Relaxed point defects in ZnBeGe2N4 (I-4)

Each is one defect in a periodic cell, named by the atoms that it adds and removes. Nearby atoms may have rearranged, and its site needn't be the most stable one. Unless it was free, the lattice is the bulk crystal's, which may come from another functional.

Co in place of one Ge atom (Be10CoGe19N40Zn10, charge -1, atomic moments summing to 3.7 μB), loosely relaxed in r2SCAN:
80
Lattice="4.3516 0 8.6477 -8.7032 4.3516 0 -4.3516 -8.7032 0" pbc="T T T"
Ge -6.527 -6.524 -0.001
Zn -8.698 -4.354 0.001
Ge -6.524 -2.181 0.001
Zn -8.696 4.35 0.008
N -3.242 -5.528 1.146
N -9.792 -3.165 1.148
N -3.259 -1.191 1.146
N -5.458 -7.516 1.151
N -7.596 -5.535 1.167
N -5.458 -3.175 1.166
N -1.107 -3.188 1.151
N -7.596 -1.189 1.167
N -5.456 1.182 1.162
N -7.591 3.162 1.158
Be -4.339 -6.541 2.154
Ge -6.525 -4.358 2.168
Ge -2.178 -4.356 2.161
Ge -10.89 -4.338 2.159
Be -8.709 -2.178 2.164
Be -4.348 -2.172 2.16
Be -0.012 -2.166 2.154
Ge -6.53 0.004 2.163
Ge -2.163 -0.015 2.154
Be -4.353 2.177 2.164
N -3.361 -7.616 3.095
N -0.99 -1.087 3.092
N -5.34 -5.423 3.162
N -7.708 -3.283 3.162
N -3.349 -3.274 3.163
N -9.707 -1.08 3.169
N -5.346 -1.068 3.161
N -7.711 1.07 3.161
N -3.35 1.072 3.153
N -5.35 3.281 3.158
Zn -2.215 -6.572 4.315
Ge -8.704 -4.36 4.323
Ge -4.339 -4.356 4.322
Ge -0.009 -4.35 4.323
Zn -6.525 -2.176 4.324
Zn -2.133 -2.135 4.309
Ge -4.345 0.007 4.319
Co -0.001 -0.001 4.322
Zn -2.133 2.134 4.334
Zn -6.566 2.217 4.335
N -7.625 -5.354 5.479
N -3.28 -5.352 5.489
N -9.773 -3.367 5.488
N -5.418 -3.365 5.482
N -1.071 -3.356 5.488
N -7.635 -0.994 5.482
N -3.279 -0.991 5.482
N -5.426 0.997 5.477
N 1.088 -0.99 5.551
N -1.089 0.986 5.553
Ge -4.365 -6.542 6.486
Ge -0.005 -6.53 6.478
Be -6.526 -4.355 6.485
Be -2.177 -4.351 6.476
Ge -4.345 -2.178 6.473
Ge 0.011 -2.161 6.485
Be -6.532 0.004 6.482
Be -2.168 0.01 6.493
Be 2.163 -0.009 6.496
Ge -4.352 2.174 6.484
N -1.183 -5.454 7.478
N -5.533 -5.441 7.494
N 1.181 -3.263 7.489
N -7.522 -3.243 7.481
N -3.169 -3.247 7.482
N -5.527 -1.108 7.471
N -1.19 -1.109 7.493
N 3.184 -1.11 7.499
N -3.182 1.107 7.498
N 1.186 1.111 7.495
Zn -0.002 -4.352 8.644
Ge -6.519 -2.175 8.642
Ge 2.173 -2.187 8.645
Zn -4.35 -0.008 8.647
Zn -0.001 0.002 8.641
Ge -2.172 2.18 8.645

Co in place of one Ge atom (Be10CoGe19N40Zn10, charge +1), relaxed in r2SCAN:
80
Lattice="4.3516 0 8.6477 -8.7032 4.3516 0 -4.3516 -8.7032 0" pbc="T T T"
Zn -8.705 -4.357 0.002
Ge -10.886 -2.18 0.003
Ge -6.529 -2.181 0.004
Zn -4.346 0.001 0.002
N -5.449 -7.514 1.162
N -7.595 -5.537 1.164
N -3.249 -5.543 1.175
N -9.83 -3.186 1.174
N -5.449 -3.166 1.163
N -1.101 -3.157 1.166
N -7.604 -1.188 1.162
N -3.229 -1.176 1.174
N -5.454 1.177 1.162
N -7.603 3.15 1.154
Be -4.39 -6.511 2.163
Ge -10.882 -4.391 2.164
Ge -2.176 -4.35 2.161
Ge -6.524 -4.346 2.16
Be -8.709 -2.183 2.164
Be -4.35 -2.167 2.166
Ge -6.527 -0.01 2.158
Ge -2.175 0.03 2.165
Be -8.661 2.153 2.151
Be -4.351 2.174 2.159
N -3.399 -7.685 3.205
N -5.341 -5.415 3.166
N -7.708 -3.28 3.156
N -3.342 -3.264 3.163
N -9.712 -1.084 3.162
N -5.345 -1.071 3.161
N -0.954 -1.031 3.199
N -7.711 1.062 3.159
N -3.354 1.079 3.17
N -5.346 3.268 3.169
Zn -6.509 -6.535 4.32
Zn -2.182 -6.544 4.325
Ge -8.691 -4.356 4.317
Ge -4.345 -4.339 4.324
Zn -6.526 -2.177 4.323
Zn -2.166 -2.162 4.329
Ge -8.705 -0.012 4.323
Ge -4.359 0.001 4.322
Co -0.008 -0.003 4.323
Zn -6.543 2.181 4.318
N 1.029 -0.954 5.442
N -7.619 -5.358 5.478
N -3.271 -5.347 5.474
N -9.764 -3.363 5.478
N -5.422 -3.362 5.488
N -1.076 -3.361 5.477
N -7.631 -0.993 5.485
N -3.287 -0.994 5.484
N -5.435 1 5.481
N -1.029 0.953 5.452
Ge -4.32 -6.528 6.481
Be -6.524 -4.353 6.479
Be -2.177 -4.35 6.488
Ge -8.696 -2.177 6.481
Ge -4.361 -2.176 6.487
Ge -0.026 -2.176 6.481
Be -6.536 0.005 6.484
Be -2.189 -0.044 6.486
Be 2.193 0.045 6.482
Ge -4.352 2.176 6.474
N -5.525 -5.472 7.472
N -1.177 -5.455 7.478
N -7.521 -3.253 7.484
N -3.176 -3.246 7.488
N 1.178 -3.229 7.477
N -5.54 -1.102 7.491
N -1.186 -1.102 7.485
N 3.162 -1.098 7.464
N -3.162 1.102 7.468
N 1.195 1.1 7.484
Ge -2.168 -6.518 8.646
Zn 0.001 -4.35 8.647
Ge 2.179 -2.166 8.643
Zn -4.347 0 8.644
Ge -2.165 2.161 8.636
Zn -4.351 4.348 8.644

Co in place of one Ge atom (Be10CoGe19N40Zn10, charge +3, atomic moments summing to 1.7 μB), relaxed in r2SCAN:
80
Lattice="4.3516 0 8.6477 -8.7032 4.3516 0 -4.3516 -8.7032 0" pbc="T T T"
Zn -8.703 -4.357 0.002
Zn -4.347 0.005 0
N -5.446 -7.515 1.167
N -7.598 -5.536 1.167
N -3.254 -5.544 1.179
N -9.838 -3.184 1.176
N -5.448 -3.162 1.167
N -1.099 -3.156 1.164
N -7.601 -1.189 1.164
N -3.226 -1.178 1.173
N -5.449 1.178 1.165
N -7.608 3.147 1.158
Be -4.408 -6.483 2.147
Be -8.646 2.126 2.134
Ge -10.869 -4.406 2.157
Ge -6.528 -4.343 2.162
Ge -2.175 -4.349 2.156
Be -8.704 -2.189 2.158
Be -4.345 -2.164 2.161
Ge -6.519 -0.012 2.155
Ge -2.19 0.041 2.157
Be -4.352 2.177 2.157
N -3.407 -7.709 3.223
N -5.339 -5.409 3.165
N -7.708 -3.275 3.158
N -3.332 -3.254 3.161
N -9.723 -1.093 3.16
N -5.346 -1.075 3.164
N -0.949 -1.013 3.212
N -7.712 1.058 3.158
N -3.352 1.081 3.178
N -5.349 3.264 3.177
Zn -6.514 -6.522 4.311
Zn -2.174 -6.536 4.336
Ge -8.687 -4.357 4.316
Ge -4.345 -4.33 4.319
Zn -6.525 -2.177 4.323
Zn -2.174 -2.167 4.342
Ge -8.706 -0.018 4.312
Ge -4.361 0.001 4.322
Co -0.012 -0.002 4.326
Zn -6.537 2.166 4.308
N 1.012 -0.943 5.434
N -7.614 -5.359 5.48
N -3.274 -5.343 5.471
N -9.764 -3.362 5.476
N -5.424 -3.359 5.491
N -1.078 -3.367 5.474
N -7.634 -0.991 5.486
N -3.287 -0.993 5.487
N -1.014 0.945 5.453
N -5.44 1 5.484
Ge -4.312 -6.512 6.494
Be -6.526 -4.352 6.477
Be -2.173 -4.352 6.486
Ge -8.696 -2.177 6.484
Ge -4.362 -2.178 6.491
Ge -0.033 -2.194 6.488
Be -2.205 -0.051 6.495
Be -6.531 0.001 6.481
Be 2.216 0.057 6.492
Ge -4.351 2.176 6.473
N -5.526 -5.466 7.476
N -1.175 -5.452 7.484
N -7.527 -3.257 7.483
N -3.179 -3.25 7.492
N 1.175 -3.236 7.478
N -5.539 -1.098 7.494
N -1.18 -1.1 7.481
N 3.164 -1.097 7.459
N -3.164 1.1 7.468
N 1.195 1.097 7.479
Ge -2.169 -6.516 8.646
Zn -0.001 -4.348 8.645
Ge -6.539 -2.181 8.639
Ge -2.176 -2.181 8.644
Ge 2.182 -2.165 8.634
Zn -4.343 -0.004 8.642
Ge -2.163 2.158 8.634
Zn -4.351 4.348 8.642

Co in place of one Ge atom (Be10CoGe19N40Zn10, charge -3, atomic moments summing to 2.1 μB), loosely relaxed in r2SCAN:
80
Lattice="4.3516 0 8.6477 -8.7032 4.3516 0 -4.3516 -8.7032 0" pbc="T T T"
Zn -4.351 -4.354 0
Ge -10.888 -2.185 0.007
Ge -2.171 -2.17 0.002
Zn -0.002 -0.002 0.015
N -5.456 1.202 1.143
N -5.431 -7.504 1.193
N -7.594 -5.546 1.152
N -3.25 -5.537 1.172
N -9.806 -3.161 1.173
N -5.458 -3.171 1.161
N -1.101 -3.175 1.16
N -7.598 -1.186 1.159
N -3.249 -1.184 1.16
N -7.615 3.156 1.184
Ge -6.523 0.018 2.137
Be -4.351 2.18 2.145
Be -4.355 -6.528 2.189
Ge -6.523 -4.371 2.16
Ge -10.899 -4.347 2.165
Ge -2.186 -4.343 2.171
Be -8.71 -2.176 2.16
Be -4.348 -2.171 2.15
Be -0.003 -2.166 2.16
Ge -2.169 0.006 2.164
N -7.71 -3.281 3.148
N -3.376 -3.254 3.133
N -5.355 -1.066 3.145
N -0.987 -1.089 3.143
N -3.364 -7.629 3.181
N -5.34 -5.418 3.178
N -9.691 -1.071 3.154
N -7.704 1.077 3.152
N -3.368 1.083 3.151
N -5.346 3.283 3.153
Ge -8.704 -4.348 4.32
Ge -0.003 -4.341 4.315
Zn -6.532 -2.173 4.313
Zn -2.18 -2.172 4.311
Ge -4.346 -0.001 4.311
Zn -6.525 2.182 4.321
Zn -2.223 -6.505 4.372
Ge -4.324 -4.353 4.358
Ge -0.038 0.017 4.358
Zn -2.129 2.161 4.379
N -7.646 -5.345 5.476
N -3.207 -5.246 5.464
N -9.77 -3.355 5.476
N -5.457 -3.352 5.481
N -1.051 -3.33 5.479
N -7.636 -0.984 5.479
N -3.315 -1.023 5.479
N 1.09 -0.994 5.481
N -1.157 0.897 5.472
N -5.427 0.981 5.48
Co -4.317 -6.55 6.509
Ge -0.02 -6.513 6.484
Be -6.536 -4.361 6.508
Be -2.197 -4.344 6.456
Ge -4.376 -2.197 6.484
Ge 0.015 -2.158 6.484
Be -6.53 0.001 6.484
Be -2.168 -0.003 6.457
Be 2.18 0.01 6.51
Ge -4.333 2.157 6.482
N -5.628 -5.362 7.501
N -1.186 -5.432 7.484
N -7.555 -3.225 7.49
N -3.179 -3.24 7.488
N 1.189 -3.249 7.485
N -5.547 -1.105 7.488
N -1.184 -1.114 7.486
N 3.199 -1.127 7.485
N 1.291 1.005 7.52
N -3.168 1.083 7.485
Ge -2.176 -6.563 8.623
Zn -4.368 -4.394 8.607
Ge -2.178 -2.182 8.642
Zn -4.35 0.002 8.643
Zn 0.007 0.041 8.6
Ge -2.163 2.219 8.605

Co in place of one Ge atom (Be10CoGe19N40Zn10, charge -2, atomic moments summing to 2.8 μB), loosely relaxed in r2SCAN:
80
Lattice="4.3516 0 8.6477 -8.7032 4.3516 0 -4.3516 -8.7032 0" pbc="T T T"
Zn -4.351 -4.352 0.003
Ge -10.886 -2.181 0.007
Ge -2.172 -2.168 0.001
Zn -0.003 0 0.014
N -5.461 1.194 1.144
N -5.438 -7.508 1.189
N -7.592 -5.543 1.153
N -3.247 -5.534 1.173
N -9.812 -3.165 1.173
N -5.463 -3.171 1.161
N -1.11 -3.179 1.16
N -7.596 -1.185 1.161
N -3.248 -1.183 1.161
N -7.616 3.158 1.183
Ge -6.524 0.015 2.14
Be -4.353 2.179 2.144
Be -4.355 -6.527 2.187
Ge -10.898 -4.35 2.164
Ge -6.522 -4.371 2.16
Ge -2.185 -4.347 2.177
Be -8.708 -2.176 2.16
Be -4.354 -2.172 2.153
Be -0.006 -2.172 2.159
Ge -2.17 0.004 2.158
N -3.372 -3.259 3.139
N -5.356 -1.064 3.149
N -0.993 -1.087 3.142
N -3.368 1.074 3.148
N -3.36 -7.633 3.178
N -5.343 -5.418 3.177
N -7.707 -3.284 3.15
N -9.692 -1.07 3.158
N -7.704 1.072 3.154
N -5.346 3.285 3.153
Ge -8.701 -4.352 4.32
Ge -0.003 -4.344 4.318
Zn -6.53 -2.176 4.316
Zn -2.176 -2.174 4.314
Ge -4.348 -0.004 4.314
Ge -0.032 0.006 4.349
Zn -6.524 2.181 4.32
Zn -2.213 -6.511 4.369
Ge -4.323 -4.358 4.352
Zn -2.141 2.155 4.364
N -7.642 -5.348 5.477
N -3.207 -5.255 5.462
N -9.761 -3.357 5.477
N -5.445 -3.355 5.48
N -1.046 -3.332 5.481
N -7.636 -0.988 5.48
N -3.309 -1.021 5.479
N 1.09 -0.995 5.48
N -1.146 0.903 5.462
N -5.422 0.983 5.481
Co -4.353 -6.526 6.485
Ge -0.02 -6.512 6.486
Be -6.537 -4.357 6.509
Be -2.189 -4.344 6.462
Ge -4.373 -2.192 6.485
Ge 0.014 -2.156 6.484
Be -6.531 0.001 6.484
Be -2.171 -0.002 6.459
Be 2.179 0.014 6.509
Ge -4.336 2.161 6.481
N -5.62 -5.372 7.506
N -1.18 -5.433 7.488
N -7.553 -3.221 7.492
N -3.179 -3.235 7.49
N 1.186 -3.244 7.488
N -5.545 -1.105 7.49
N -1.18 -1.112 7.488
N 3.198 -1.127 7.486
N 1.271 1.033 7.508
N -3.174 1.089 7.487
Ge -2.178 -6.559 8.621
Zn -4.366 -4.388 8.611
Ge -2.175 -2.177 8.642
Zn -4.35 0.001 8.645
Zn 0.015 0.041 8.602
Ge -2.169 2.215 8.614

Co in place of one Ge atom (Be10CoGe19N40Zn10, atomic moments summing to 0.9 μB), loosely relaxed in r2SCAN:
80
Lattice="4.3516 0 8.6477 -8.7032 4.3516 0 -4.3516 -8.7032 0" pbc="T T T"
Ge -6.532 -2.184 0.01
Zn -4.343 0 0.001
N -5.449 -7.506 1.136
N -7.594 3.151 1.133
N -7.594 -5.531 1.164
N -3.239 -5.534 1.155
N -9.811 -3.174 1.156
N -5.452 -3.17 1.168
N -1.099 -3.169 1.159
N -7.602 -1.186 1.169
N -3.232 -1.181 1.163
N -5.454 1.179 1.159
Be -4.356 -6.536 2.142
Ge -10.892 -4.37 2.139
Ge -2.157 0.023 2.147
Be -8.679 2.181 2.14
Ge -6.521 -4.354 2.168
Ge -2.172 -4.352 2.159
Be -8.709 -2.181 2.163
Be -4.344 -2.165 2.163
Ge -6.529 0.003 2.164
Be -4.352 2.178 2.16
N -3.407 -7.664 3.111
N -0.944 -1.027 3.127
N -5.333 -5.422 3.162
N -7.707 -3.282 3.158
N -3.335 -3.263 3.163
N -9.714 -1.087 3.168
N -5.343 -1.066 3.159
N -7.714 1.074 3.159
N -3.343 1.081 3.157
N -5.358 3.278 3.158
Zn -2.215 -6.58 4.302
Ge -8.696 -4.362 4.314
Ge -0.009 -4.352 4.321
Ge -4.334 -4.348 4.318
Zn -6.523 -2.175 4.321
Zn -2.13 -2.125 4.303
Ge -4.348 0.01 4.314
Co 0.014 -0.003 4.316
Zn -2.121 2.134 4.333
Zn -6.572 2.219 4.335
N -7.614 -5.362 5.468
N -3.27 -5.357 5.475
N -9.771 -3.37 5.477
N -5.412 -3.362 5.479
N -1.073 -3.347 5.479
N -7.634 -0.99 5.478
N -3.279 -0.988 5.476
N 1.036 -0.953 5.523
N -1.032 0.936 5.511
N -5.434 1.006 5.47
Ge -4.329 -6.546 6.482
Be -6.518 -4.355 6.472
Be -2.174 -4.347 6.476
Ge -8.704 -2.177 6.47
Ge -4.346 -2.174 6.475
Ge -0.015 -2.164 6.497
Be -6.534 0.008 6.477
Be -2.166 -0.023 6.49
Be 2.173 0.018 6.495
Ge -4.348 2.174 6.47
N -5.522 -5.464 7.468
N -1.176 -5.448 7.47
N -7.518 -3.246 7.47
N -3.172 -3.247 7.483
N 1.182 -3.243 7.482
N -5.529 -1.1 7.475
N -1.193 -1.107 7.505
N 3.177 -1.106 7.473
N -3.165 1.101 7.47
N 1.198 1.107 7.497
Ge -2.169 -6.509 8.641
Zn -8.696 -4.35 8.637
Zn -4.351 -4.357 8.644
Zn 0.001 -4.35 8.645
Ge -6.523 -2.176 8.636
Ge 2.183 -2.175 8.641
Zn -4.343 -0.001 8.642
Ge -2.162 2.166 8.629

Co in place of one Ge atom (Be10CoGe19N40Zn10, charge +2, atomic moments summing to 0.9 μB), loosely relaxed in r2SCAN:
80
Lattice="4.3516 0 8.6477 -8.7032 4.3516 0 -4.3516 -8.7032 0" pbc="T T T"
Zn -8.697 -4.357 -0.001
N -5.443 -7.518 1.163
N -7.592 -5.541 1.161
N -3.245 -5.544 1.17
N -9.825 -3.186 1.169
N -5.444 -3.163 1.157
N -1.099 -3.154 1.16
N -7.598 -1.185 1.155
N -3.229 -1.173 1.167
N -5.452 1.18 1.161
N -7.606 3.152 1.155
Be -4.391 -6.489 2.147
Ge -10.862 -4.401 2.15
Be -8.651 2.132 2.134
Ge -6.521 -4.342 2.151
Ge -2.173 -4.349 2.153
Be -8.701 -2.185 2.157
Be -4.349 -2.161 2.16
Ge -6.522 -0.012 2.155
Ge -2.19 0.04 2.151
Be -4.347 2.174 2.153
N -7.702 -3.28 3.149
N -3.406 -7.704 3.204
N -5.332 -5.409 3.16
N -3.333 -3.255 3.155
N -9.713 -1.089 3.153
N -5.341 -1.069 3.158
N -0.946 -1.01 3.199
N -7.712 1.061 3.157
N -3.35 1.083 3.175
N -5.345 3.266 3.173
Zn -6.508 -6.52 4.305
Zn -2.167 -6.537 4.33
Ge -8.679 -4.356 4.311
Ge -4.34 -4.329 4.318
Zn -6.523 -2.176 4.32
Zn -2.173 -2.164 4.335
Ge -8.703 -0.018 4.317
Ge -4.363 0.004 4.32
Co -0.007 0.002 4.32
Zn -6.537 2.17 4.305
N 1.015 -0.94 5.435
N -7.608 -5.359 5.476
N -3.266 -5.347 5.462
N -9.757 -3.365 5.469
N -5.416 -3.359 5.483
N -1.076 -3.361 5.466
N -7.629 -0.992 5.482
N -3.289 -0.989 5.481
N -1.011 0.946 5.451
N -5.44 1.007 5.482
Ge -4.307 -6.509 6.487
Be -6.517 -4.349 6.475
Be -2.173 -4.348 6.485
Ge -8.689 -2.176 6.479
Ge -4.362 -2.176 6.489
Ge -0.035 -2.192 6.486
Be -2.204 -0.05 6.491
Be -6.537 0.003 6.483
Be 2.218 0.056 6.485
Ge -4.348 2.178 6.471
N -5.522 -5.469 7.47
N -1.175 -5.457 7.473
N -7.518 -3.256 7.478
N -3.173 -3.247 7.483
N 1.179 -3.228 7.474
N -5.538 -1.099 7.49
N -1.183 -1.096 7.476
N 3.165 -1.096 7.456
N -3.16 1.104 7.465
N 1.198 1.097 7.474
Ge -2.162 -6.517 8.642
Zn -8.697 -4.353 8.636
Zn 0.001 -4.351 8.644
Ge -6.532 -2.183 8.643
Ge -2.175 -2.182 8.647
Ge 2.181 -2.162 8.637
Zn -4.344 -0.001 8.641
Zn 0.005 0.005 8.646
Ge -2.161 2.162 8.634
